Relaxed structures from a DFT study of interstitial H near the interface of amorphous Al2O3 on amorphous InGaZn4O7

They can include metastable forms and reference structures, such as a clean host or a free molecule. Learned potentials proposed many of the starting structures, and made any amorphous part.

A periodic cell (Al52Ga11HIn11O155Zn44, charge +1), relaxed in r2SCAN:
274
Lattice="11 0 0 0 11 0 0 0 25.5228" pbc="T T T"
O 2.154 0.291 0.046
Al 3.59 1.331 0.059
Zn 3.539 4.342 0.063
Zn 0.524 1.313 0.181
O 5.474 3.854 0.164
Zn 2.351 6.859 0.234
O 8.536 7.741 0.202
Al 10.655 4.58 0.332
Zn 5.074 8.617 0.399
Ga 6.622 0.504 0.488
Zn 10.518 7.887 0.459
In 7.524 5.807 0.629
O 6.979 9.732 0.626
O 3.18 8.778 0.774
Zn 8.597 2.35 1.378
O 2.967 5.572 1.459
O 5.992 7.17 1.464
O 3.928 1.86 1.715
O 10.379 1.558 1.815
O 7.709 4.015 1.982
O 6.822 1.389 2.116
O 10.788 4.473 2.131
O 0.764 7.623 2.133
In 7.734 8.429 2.15
In 5.648 3.189 2.286
Zn 4.45 6.467 2.422
Zn 1.284 5.749 2.537
O 8.749 6.639 2.646
Zn 2.302 8.845 2.579
Zn 10.716 10.911 2.788
Ga 3.008 0.911 3.04
O 9.474 9.441 3.008
Zn 0.301 2.784 3.129
O 1.638 10.622 3.07
O 4.835 4.826 3.379
Zn 6.255 0.361 3.632
In 8.927 4.795 3.611
Zn 10.398 7.704 3.578
O 3.706 7.842 3.617
O 4.371 10.843 3.695
O 2.083 2.378 3.762
O 6.911 9.444 3.752
O 1.861 5.461 4.422
Zn 5.095 8.951 4.387
O 5.067 2.412 4.537
In 3.312 3.827 4.619
Ga 8.655 10.148 4.625
O 10.257 3.392 4.736
O 10.296 0.231 4.812
O 7.405 4.357 4.94
Zn 5.88 5.514 4.917
O 0.828 8.331 4.916
Zn 2.532 7.275 5.097
O 7.487 0.538 5.229
O 9.745 6.287 5.175
Zn 1.047 10.312 5.227
Zn 4.391 0.651 5.563
O 6.478 7.144 5.681
In 0.337 4.881 5.8
In 6.79 2.671 5.944
O 8.971 8.877 5.926
Zn 9.782 1.702 5.967
Ga 8.245 7.153 6.03
O 2.558 0.277 6.068
O 4.403 4.803 6.184
O 5.021 9.691 6.171
H 4.894 4.024 6.501
O 1.845 3.617 6.649
O 3.313 7.69 6.815
In 10.799 8.047 6.771
Zn 6.634 10.661 6.881
Zn 1.721 1.66 7.006
O 5.516 1.335 7.077
O 8.406 2.277 7.217
Zn 5.396 8.051 7.22
Zn 3.038 9.642 7.291
O 0.935 9.612 7.411
O 0.619 6.201 7.461
O 10.929 1.552 7.637
O 8.874 7.056 7.821
O 6.299 3.981 7.891
Zn 2.421 6.811 8.242
Zn 4.78 5.036 8.283
O 6.761 9.493 8.385
Ga 1.99 3.854 8.513
Zn 4.323 1.2 8.597
Zn 9.821 2.863 8.606
O 5.672 6.713 8.596
Zn 0.191 10.888 8.646
Zn 7.054 2.416 8.759
Zn 7.368 5.663 8.775
O 2.67 2.167 8.888
O 3.919 10.318 8.915
Zn 10.272 5.762 8.992
O 3.12 5.132 9.185
O 8.791 4.5 9.291
In 8.379 8.598 9.339
O 0.417 4.029 9.421
O 9.628 10.22 9.657
O 5.787 1.422 9.933
O 2.384 7.758 9.857
Zn 5.726 10.221 10.03
O 8.613 2.092 10.078
O 1.239 0.017 10.289
O 10.465 7.187 10.28
O 7.576 7.059 10.469
Zn 5.6 7.293 10.453
In 2.897 9.632 10.677
Ga 8.625 0.41 10.788
In 2.218 1.737 10.999
Ga 8.44 3.719 11.1
Ga 1.111 7.303 11.073
O 7.321 10.216 11.188
O 6.613 3.948 11.287
Zn 3.474 5.129 11.3
O 4.81 8.859 11.253
Ga 5.461 2.481 11.394
Zn 0.449 4.416 11.395
Zn 10.855 10.062 11.449
O 3.762 3.21 11.534
O 3.576 0.339 11.781
O 9.639 4.952 11.821
Zn 9.02 6.957 11.784
O 4.958 6.156 11.97
O 1.716 5.797 12.055
O 1.238 8.854 12.052
O 9.771 0.455 12.205
O 0.754 2.676 12.157
O 9.435 8.675 12.648
Zn 6.494 5.314 12.768
O 8.457 2.682 12.868
Zn 4.745 7.863 12.998
Zn 7.768 9.6 13
O 5.694 1.61 13.104
Ga 10.193 2.025 13.142
Al 4.17 0.534 13.401
O 8.025 6.234 13.607
Zn 0.039 8.597 13.694
Zn 9.683 5.279 13.794
O 3.017 7.538 13.879
Zn 4.316 3.284 14.039
Al 2.006 6.083 14.04
Ga 7.129 2.436 14.112
O 6.37 8.329 14.09
Zn 1.594 2.673 14.155
O 2.719 4.433 14.217
O 0.217 6.674 14.215
O 3.229 1.669 14.254
O 6.183 4.078 14.315
O 4.247 9.981 14.318
O 0.223 1.239 14.399
O 10.519 3.712 14.386
O 7.222 10.645 14.578
O 1.253 9.629 14.842
Al 2.872 8.927 14.943
Al 7.587 7.313 14.969
Al 5.806 9.76 15.242
Al 0.368 10.998 15.553
O 7.805 1.893 15.753
O 9.068 7.808 15.84
O 9.713 10.414 15.944
Al 8.133 0.184 15.963
Al 5.889 4.778 16.048
O 4.338 5.697 16
O 1.807 6.011 15.979
Al 0.163 6.718 16.047
O 4.584 3.248 16.137
Al 10.751 3.763 16.11
Al 2.958 4.436 16.138
O 1.49 3.249 16.247
O 6.818 6.374 16.221
O 5.329 0.159 16.537
O 10.095 5.407 16.574
O 3.196 8.417 16.59
O 6.387 8.903 16.691
O 7.385 4.149 16.972
Al 9.731 8.965 16.971
O 0.893 0.532 17.063
Al 4.827 1.782 17.087
O 0.332 8.194 17.067
O 9.843 2.853 17.243
Al 3.505 6.493 17.403
Al 1.606 1.995 17.527
Al 7.947 2.524 17.525
Al 8.535 5.367 17.529
O 7.732 0.029 17.714
Al 6.414 7.458 17.79
Al 1.923 8.653 17.821
O 3.277 1.531 17.927
O 3.058 4.725 17.923
Al 6.076 10.248 17.968
O 6.149 2.328 18.196
O 5.017 6.553 18.432
O 7.773 6.599 18.562
O 2.412 7.196 18.623
O 9.461 9.428 18.669
O 2.202 10.034 18.838
O 1.081 2.935 18.923
O 8.766 1.905 19.104
Al 10.182 3.07 19.101
O 9.162 4.575 19.086
O 5.97 8.82 19.07
Al 8.924 0.141 19.24
Al 3.312 0.343 19.245
O 5.072 0.125 19.32
Al 2.492 4.179 19.474
Al 5.724 3.089 19.712
O 6.438 4.684 20.049
O 3.921 3.097 20.101
O 1.119 5.288 20.062
Al 8.168 5.617 20.143
Al 5.176 5.925 20.077
Al 9.981 8.499 20.067
O 0.708 8.402 20.152
O 10.656 0.246 20.266
Al 2.001 6.955 20.327
Al 1.165 10.136 20.418
O 9.319 6.987 20.472
O 3.553 5.573 20.639
Al 5.022 8.639 20.562
O 7.736 10.801 20.559
O 2.429 0.419 20.79
Al 6.082 0.335 20.85
O 10.513 3.026 20.946
O 3.288 8.336 20.974
O 5.889 2.059 21.144
O 5.832 7.153 21.193
Al 0.551 4.361 21.419
Al 10.721 1.423 21.669
O 9.494 9.179 21.655
O 5.284 9.975 21.666
Al 4.242 2.618 21.84
O 8.34 5.54 22.022
O 2.158 3.761 22.061
O 1.807 6.628 22.139
Al 8.997 7.29 22.193
Al 8.379 10.477 22.234
O 0.935 10.052 22.365
O 9.213 1.12 22.529
Al 3.263 5.331 22.507
Al 2.331 0.308 22.579
Al 2.942 8.074 22.738
O 3.942 1.139 22.774
O 4.685 4.072 22.813
O 1.042 1.599 22.946
O 6.814 0.314 23.014
O 10.768 4.81 22.964
O 7.608 7.919 23.03
Al 5.945 7.216 23.087
O 4.179 6.835 23.17
Al 8.934 4.569 23.325
O 10.399 7.485 23.289
O 7.525 3.373 23.401
Al 10.59 9.302 23.381
Al 5.047 10.562 23.39
Al 7.875 1.656 23.546
O 3.236 9.844 23.503
Al 0.777 6.354 23.649
Al 1.615 3.249 23.773
O 8.935 9.939 23.909
Al 6.004 4.2 23.999
O 2.273 5.094 24.11
O 5.741 8.865 24.121
O 6.484 5.868 24.218
O 1.899 7.867 24.211
Al 7.678 8.879 24.574
O 2.977 2.707 24.766
Al 2.094 9.55 25.023
O 5.02 0.404 25.094
O 0.364 3.151 25.107
O 9.056 4.745 25.104
O 0.27 9.536 25.097
O 7.997 1.473 25.276
O 0.347 6.139 25.439

A periodic cell (Al52Ga11HIn11O155Zn44, charge +1), relaxed in r2SCAN:
274
Lattice="11 0 0 0 11 0 0 0 25.5228" pbc="T T T"
O 2.203 0.299 0.065
Al 3.633 1.346 0.066
O 5.534 3.866 0.147
Zn 3.587 4.364 0.053
Zn 0.569 1.308 0.188
O 8.592 7.763 0.173
Al 10.684 4.576 0.344
Zn 2.34 6.877 0.275
Zn 10.551 7.91 0.445
Zn 5.095 8.655 0.356
Ga 6.674 0.493 0.482
In 7.589 5.838 0.643
O 7.021 9.726 0.569
O 3.21 8.789 0.788
Zn 8.673 2.27 1.407
O 6.021 7.218 1.392
O 3.004 5.57 1.47
O 3.969 1.888 1.725
O 10.455 1.532 1.84
O 7.823 3.949 2.039
O 6.912 1.328 2.108
O 10.84 4.469 2.139
O 0.825 7.617 2.117
In 7.748 8.453 2.114
In 5.802 3.177 2.198
Zn 4.481 6.564 2.347
Zn 1.313 5.74 2.543
O 8.65 6.583 2.562
Zn 2.35 8.86 2.611
Zn 10.726 10.879 2.816
Ga 3.037 0.912 3.029
O 9.523 9.369 2.976
O 1.67 10.636 3.071
Zn 0.325 2.786 3.153
O 5.017 4.93 3.245
In 8.917 4.813 3.645
Zn 10.46 7.693 3.559
O 3.782 7.883 3.633
O 6.931 9.551 3.662
Zn 6.295 0.583 3.811
O 2.147 2.4 3.786
O 4.398 10.972 3.816
O 5.487 2.545 4.313
In 3.539 3.839 4.276
O 1.957 5.415 4.408
Zn 5.258 8.914 4.457
Ga 8.625 10.02 4.609
O 10.233 3.38 4.736
O 10.272 0.159 4.816
Zn 5.685 5.706 4.923
O 0.901 8.341 4.896
O 9.902 6.303 5.034
Zn 2.594 7.278 5.082
Zn 1.006 10.301 5.24
O 7.635 0.451 5.333
O 7.522 4.972 5.288
O 6.319 7.343 5.615
Zn 4.283 0.492 5.689
In 0.375 4.869 5.717
O 8.889 8.643 5.808
Zn 9.464 1.574 5.926
Ga 8.107 6.858 5.923
In 6.459 3.164 6.137
O 4.379 4.582 6.055
O 2.44 0.237 6.188
O 5.058 9.742 6.205
H 2.812 3.994 6.56
In 10.712 7.957 6.645
O 1.904 3.654 6.809
O 3.254 7.706 6.841
Zn 6.643 10.788 6.902
O 5.376 1.448 7.011
O 8.206 2.428 7.145
Zn 1.6 1.584 7.168
Zn 5.361 8.171 7.289
O 0.562 6.144 7.418
Zn 2.816 9.575 7.414
O 0.755 9.529 7.453
O 10.759 1.545 7.606
O 8.748 6.9 7.738
Zn 4.672 5.122 7.942
O 6.238 4.043 8.101
Zn 2.334 6.777 8.228
O 6.743 9.595 8.421
Zn 9.687 2.876 8.548
O 5.583 6.736 8.542
Zn 4.267 1.163 8.585
Zn 0.037 10.857 8.652
Zn 6.991 2.384 8.79
Ga 1.981 3.824 8.752
Zn 7.285 5.629 8.833
O 2.574 2.097 8.932
O 3.844 10.291 8.918
Zn 10.213 5.732 8.954
O 3.145 5.139 9.16
In 8.346 8.514 9.188
O 8.76 4.473 9.33
O 0.355 4.026 9.475
O 9.508 10.165 9.682
O 2.314 7.74 9.831
O 5.703 1.406 9.926
O 8.553 2.055 10.069
Zn 5.692 10.212 10.081
O 10.4 7.166 10.24
O 1.161 10.97 10.265
O 7.515 7.069 10.424
Zn 5.514 7.252 10.41
In 2.838 9.594 10.69
Ga 8.55 0.389 10.824
Ga 1.046 7.272 11.048
In 2.138 1.661 11.054
Ga 8.407 3.687 11.112
O 4.756 8.824 11.237
O 6.581 3.92 11.32
Zn 3.464 5.115 11.295
O 7.184 10.338 11.331
Ga 5.398 2.48 11.385
Zn 0.384 4.415 11.449
Zn 10.769 9.989 11.424
O 3.686 3.181 11.477
O 3.514 0.29 11.809
O 9.576 4.956 11.842
Zn 8.953 6.956 11.755
O 1.688 5.786 12.041
O 4.939 6.143 11.972
O 1.184 8.815 12.038
O 9.765 0.439 12.187
O 0.711 2.667 12.174
O 9.401 8.664 12.636
Zn 6.47 5.302 12.781
O 8.435 2.649 12.868
Zn 4.739 7.856 12.996
Zn 7.739 9.59 13.026
O 5.633 1.63 13.115
Ga 10.164 1.994 13.148
Al 4.133 0.526 13.416
O 7.993 6.247 13.608
Zn 0.009 8.587 13.694
Zn 9.647 5.287 13.809
O 3.003 7.537 13.869
Al 1.993 6.082 14.029
Ga 7.105 2.422 14.114
Zn 4.307 3.262 14.077
O 6.346 8.336 14.104
Zn 1.562 2.691 14.161
O 2.719 4.434 14.208
O 0.202 6.672 14.212
O 3.183 1.665 14.254
O 6.181 4.074 14.331
O 4.231 9.983 14.336
O 0.198 1.243 14.414
O 10.501 3.722 14.388
O 7.206 10.657 14.595
O 1.239 9.623 14.831
Al 2.858 8.918 14.944
Al 7.571 7.323 14.977
Al 5.793 9.771 15.258
Al 0.366 10.994 15.554
O 7.803 1.9 15.756
O 9.064 7.814 15.833
O 9.71 10.415 15.947
Al 8.133 0.191 15.97
O 4.338 5.699 15.999
O 1.798 6.007 15.966
Al 0.161 6.719 16.044
O 4.579 3.246 16.145
Al 10.744 3.768 16.11
Al 2.947 4.45 16.136
Al 5.891 4.782 16.056
O 1.484 3.255 16.247
O 6.815 6.38 16.231
O 5.325 0.164 16.55
O 10.092 5.412 16.578
O 3.19 8.41 16.589
O 6.397 8.911 16.697
O 7.389 4.156 16.98
Al 9.731 8.965 16.97
O 0.904 0.528 17.06
Al 4.831 1.788 17.104
O 0.333 8.192 17.069
O 9.845 2.853 17.247
Al 3.521 6.499 17.41
Al 1.609 1.996 17.525
Al 7.954 2.529 17.53
Al 8.539 5.372 17.537
O 7.739 0.043 17.72
Al 6.425 7.466 17.798
Al 1.925 8.652 17.832
O 3.279 1.54 17.934
O 3.06 4.734 17.919
Al 6.086 10.257 17.976
O 6.157 2.34 18.201
O 5.032 6.553 18.434
O 7.786 6.61 18.568
O 2.428 7.198 18.629
O 9.472 9.436 18.666
O 2.223 10.037 18.838
O 1.089 2.942 18.92
O 8.775 1.914 19.114
Al 10.193 3.077 19.107
O 9.174 4.581 19.089
O 5.975 8.827 19.073
Al 8.941 0.15 19.241
Al 3.328 0.349 19.247
O 5.089 0.142 19.319
Al 2.503 4.181 19.469
Al 5.739 3.103 19.718
O 3.936 3.111 20.101
O 6.457 4.695 20.058
O 1.142 5.29 20.074
Al 5.195 5.935 20.083
O 0.731 8.409 20.142
Al 10.004 8.505 20.057
Al 8.189 5.626 20.15
O 10.679 0.255 20.259
Al 2.027 6.958 20.336
Al 1.186 10.143 20.417
O 9.347 6.992 20.466
O 3.574 5.586 20.645
Al 5.037 8.651 20.57
O 7.753 10.804 20.555
O 2.448 0.43 20.79
Al 6.103 0.35 20.851
O 10.538 3.033 20.951
O 3.307 8.344 20.983
O 5.903 2.072 21.147
O 5.854 7.167 21.193
Al 0.58 4.362 21.43
O 9.524 9.187 21.643
Al 10.751 1.428 21.668
O 5.294 9.996 21.659
Al 4.253 2.633 21.845
O 8.377 5.55 22.025
O 2.191 3.761 22.07
O 1.833 6.636 22.149
Al 9.033 7.3 22.188
Al 8.407 10.485 22.223
O 0.962 10.06 22.355
O 9.239 1.127 22.515
Al 3.292 5.34 22.515
Al 2.357 0.314 22.579
O 3.963 1.151 22.779
O 4.717 4.085 22.815
Al 2.97 8.079 22.75
O 6.841 0.326 23.005
O 1.069 1.604 22.953
O 10.8 4.814 22.974
O 7.639 7.935 23.012
Al 5.975 7.228 23.083
O 4.209 6.839 23.174
Al 8.967 4.58 23.331
O 10.434 7.496 23.286
O 7.564 3.382 23.388
Al 10.623 9.315 23.373
Al 5.075 10.576 23.385
Al 7.909 1.664 23.539
O 3.257 9.854 23.508
Al 0.808 6.359 23.658
Al 1.646 3.254 23.786
O 8.974 9.953 23.893
Al 6.054 4.219 23.981
O 2.302 5.099 24.117
O 5.762 8.88 24.084
O 6.533 5.883 24.211
O 1.931 7.871 24.227
Al 7.72 8.888 24.552
O 3.017 2.721 24.776
Al 2.129 9.561 25.032
O 5.057 0.412 25.098
O 0.394 3.148 25.118
O 9.084 4.744 25.113
O 0.307 9.559 25.09
O 8.04 1.482 25.266
O 0.366 6.141 25.443

A periodic cell (Al52Ga11HIn11O155Zn44, net moment 1 μB), relaxed in r2SCAN:
274
Lattice="11 0 0 0 11 0 0 0 25.5228" pbc="T T T"
Al 3.628 1.351 0.05
Zn 3.574 4.391 0.054
Zn 0.562 1.339 0.169
O 5.521 3.89 0.161
O 8.559 7.747 0.151
Al 10.676 4.579 0.341
Zn 2.256 6.952 0.354
Zn 10.515 7.903 0.435
Zn 5.098 8.627 0.371
Ga 6.651 0.496 0.505
In 7.557 5.811 0.646
O 7.006 9.723 0.563
O 3.217 8.835 0.774
Zn 8.618 2.3 1.41
O 2.992 5.603 1.445
O 6.009 7.194 1.436
O 3.977 1.867 1.709
O 10.431 1.558 1.796
O 7.769 4 2.033
O 6.894 1.347 2.11
O 10.849 4.467 2.133
O 0.889 7.612 2.087
In 7.752 8.448 2.101
In 5.737 3.194 2.278
Zn 4.46 6.519 2.396
O 8.719 6.611 2.546
Zn 1.341 5.702 2.573
Zn 2.4 8.883 2.603
Zn 10.737 10.885 2.704
O 9.572 9.349 2.916
O 1.699 10.667 3.022
Ga 3.072 0.961 3.054
Zn 0.308 2.763 3.17
O 4.841 4.859 3.331
Zn 10.497 7.661 3.513
In 8.951 4.83 3.613
O 3.816 7.923 3.65
O 6.987 9.611 3.633
O 2.146 2.412 3.816
O 4.412 0.007 3.868
Zn 6.337 0.65 3.889
O 5.728 2.528 4.365
O 1.903 5.505 4.462
Zn 5.33 8.936 4.451
Ga 8.709 10.033 4.536
In 3.349 3.902 4.641
O 10.307 0.19 4.719
O 10.167 3.363 4.711
Zn 5.705 5.745 4.837
O 0.9 8.4 4.879
Zn 1.058 10.347 5.047
O 9.927 6.365 5.053
Zn 2.585 7.337 5.088
O 7.571 5.07 5.251
O 7.73 0.419 5.392
O 6.307 7.384 5.573
Zn 4.221 0.347 5.761
In 0.342 4.821 5.779
Zn 9.463 1.575 5.904
Ga 8.103 6.899 5.911
O 8.841 8.726 5.857
In 6.6 3.308 6.117
O 4.631 4.605 6.092
O 2.36 0.116 6.247
O 5.271 9.807 6.233
In 10.708 7.954 6.604
O 1.848 3.551 6.658
H 4.325 2.6 6.866
O 3.252 7.77 6.853
Zn 7.041 10.404 6.851
Zn 1.52 1.628 7.013
O 4.853 1.792 6.967
O 8.187 2.411 7.171
Zn 5.262 8.152 7.264
O 0.582 6.164 7.439
Zn 2.621 9.548 7.549
O 10.702 1.467 7.591
O 8.735 6.879 7.728
O 0.674 9.365 7.702
Zn 4.689 5.114 7.97
O 6.282 4.054 8.148
Zn 2.338 6.775 8.234
Ga 1.973 3.818 8.526
O 5.579 6.756 8.539
O 6.879 9.565 8.52
Zn 9.733 2.865 8.558
Zn 4.169 1.087 8.703
Zn 0.018 10.867 8.689
Zn 7.034 2.407 8.823
Zn 7.31 5.648 8.835
O 2.524 2.095 8.922
Zn 10.251 5.71 8.928
O 3.874 10.207 8.916
O 3.126 5.103 9.124
In 8.493 8.445 9.242
O 8.788 4.469 9.339
O 0.394 4.006 9.422
O 9.522 10.169 9.786
O 5.705 1.406 9.882
O 2.375 7.704 9.875
O 8.59 2.054 10.096
Zn 5.759 10.178 10.091
O 10.385 7.168 10.227
O 1.195 10.968 10.283
Zn 5.523 7.259 10.401
O 7.521 7.048 10.451
In 2.862 9.585 10.726
Ga 8.555 0.4 10.883
In 2.139 1.704 11.021
Ga 1.041 7.273 11.034
Ga 8.434 3.696 11.113
Zn 3.452 5.116 11.21
O 6.602 3.901 11.32
O 4.788 8.83 11.262
Ga 5.415 2.465 11.37
Zn 0.413 4.403 11.38
O 7.139 10.448 11.432
O 3.716 3.189 11.516
Zn 10.809 10.033 11.45
O 3.525 0.318 11.795
O 9.613 4.955 11.847
Zn 8.951 6.933 11.784
O 1.683 5.786 12.037
O 4.928 6.128 11.951
O 1.178 8.804 12.046
O 0.718 2.677 12.182
O 9.774 0.438 12.251
O 9.381 8.64 12.663
Zn 6.462 5.293 12.76
O 8.448 2.666 12.882
Zn 4.745 7.827 12.994
Zn 7.737 9.584 13.044
O 5.644 1.633 13.113
Ga 10.177 2.015 13.171
Al 4.144 0.532 13.406
O 7.989 6.223 13.617
Zn 10.997 8.582 13.698
Zn 9.662 5.284 13.807
O 3.006 7.535 13.868
Zn 4.305 3.274 14.026
Al 1.996 6.077 14.01
Ga 7.107 2.428 14.109
O 6.336 8.32 14.114
Zn 1.582 2.688 14.155
O 2.716 4.434 14.215
O 0.21 6.668 14.227
O 3.202 1.663 14.266
O 6.177 4.076 14.325
O 4.227 9.986 14.329
O 0.215 1.26 14.438
O 10.505 3.724 14.4
O 7.198 10.643 14.614
O 1.234 9.624 14.827
Al 2.856 8.922 14.933
Al 7.569 7.312 14.975
Al 5.78 9.762 15.262
Al 0.37 10.996 15.559
O 7.802 1.896 15.754
O 9.047 7.821 15.839
O 9.712 10.419 15.949
Al 8.13 0.187 15.972
Al 5.891 4.776 16.048
O 4.345 5.698 15.998
O 1.82 6.011 15.98
O 4.579 3.247 16.136
Al 10.752 3.768 16.118
Al 2.961 4.438 16.134
Al 0.184 6.71 16.056
O 6.823 6.372 16.238
O 1.49 3.254 16.254
O 5.314 0.16 16.555
O 10.1 5.415 16.588
O 3.186 8.42 16.581
O 6.372 8.905 16.704
O 7.39 4.152 16.973
Al 9.729 8.965 16.966
O 0.907 0.521 17.069
Al 4.825 1.788 17.092
O 0.332 8.195 17.066
O 9.847 2.851 17.247
Al 3.506 6.494 17.397
Al 1.608 1.994 17.529
Al 7.952 2.529 17.524
Al 8.529 5.38 17.529
O 7.734 0.032 17.72
Al 6.415 7.465 17.799
Al 1.926 8.66 17.826
O 3.279 1.54 17.936
O 3.064 4.728 17.921
Al 6.077 10.255 17.98
O 6.154 2.336 18.191
O 5.018 6.557 18.429
O 7.777 6.61 18.572
O 2.418 7.2 18.62
O 9.472 9.434 18.663
O 2.227 10.038 18.841
O 1.085 2.94 18.922
O 8.769 1.911 19.107
Al 10.187 3.077 19.104
O 9.163 4.58 19.083
O 5.974 8.826 19.077
Al 8.936 0.147 19.238
O 5.089 0.141 19.329
Al 3.33 0.352 19.252
Al 2.502 4.184 19.476
Al 5.736 3.095 19.71
O 6.449 4.689 20.045
O 3.936 3.103 20.098
O 1.131 5.296 20.063
Al 8.181 5.625 20.147
Al 5.186 5.929 20.072
O 0.728 8.414 20.139
Al 10.001 8.504 20.056
O 10.674 0.259 20.256
Al 2.02 6.962 20.329
Al 1.181 10.147 20.419
O 9.348 6.988 20.463
O 3.564 5.579 20.632
Al 5.032 8.644 20.567
O 7.751 10.801 20.551
O 2.443 0.43 20.79
Al 6.104 0.345 20.87
O 10.524 3.036 20.944
O 3.303 8.338 20.975
O 5.906 2.072 21.142
O 5.849 7.156 21.181
Al 0.565 4.369 21.421
O 9.521 9.188 21.637
Al 10.743 1.433 21.668
O 5.289 9.983 21.661
Al 4.258 2.631 21.84
O 2.18 3.765 22.046
O 8.362 5.55 22.018
O 1.826 6.641 22.139
Al 9.029 7.298 22.184
Al 8.405 10.482 22.22
O 0.95 10.069 22.358
O 9.231 1.127 22.515
Al 3.282 5.337 22.506
Al 2.349 0.32 22.582
Al 2.968 8.072 22.748
O 3.961 1.15 22.77
O 4.709 4.084 22.807
O 1.065 1.615 22.94
O 6.833 0.322 22.983
O 10.781 4.826 22.957
O 7.628 7.943 22.99
Al 5.97 7.219 23.073
O 4.206 6.831 23.156
Al 8.952 4.58 23.33
O 10.432 7.497 23.278
O 7.548 3.38 23.385
Al 10.616 9.313 23.375
Al 5.066 10.563 23.387
Al 7.895 1.661 23.541
O 3.254 9.847 23.488
Al 0.812 6.357 23.657
Al 1.652 3.268 23.774
O 8.964 9.948 23.889
Al 6.036 4.216 23.992
O 2.281 5.094 24.093
O 5.751 8.864 24.086
O 6.529 5.882 24.197
O 1.933 7.868 24.227
Al 7.699 8.886 24.542
O 3.024 2.737 24.766
Al 2.123 9.57 25.014
O 5.051 0.411 25.082
O 0.395 3.169 25.093
O 9.074 4.735 25.109
O 0.297 9.545 25.09
O 8.018 1.473 25.263
O 0.341 6.148 25.43
O 2.185 0.319 25.514
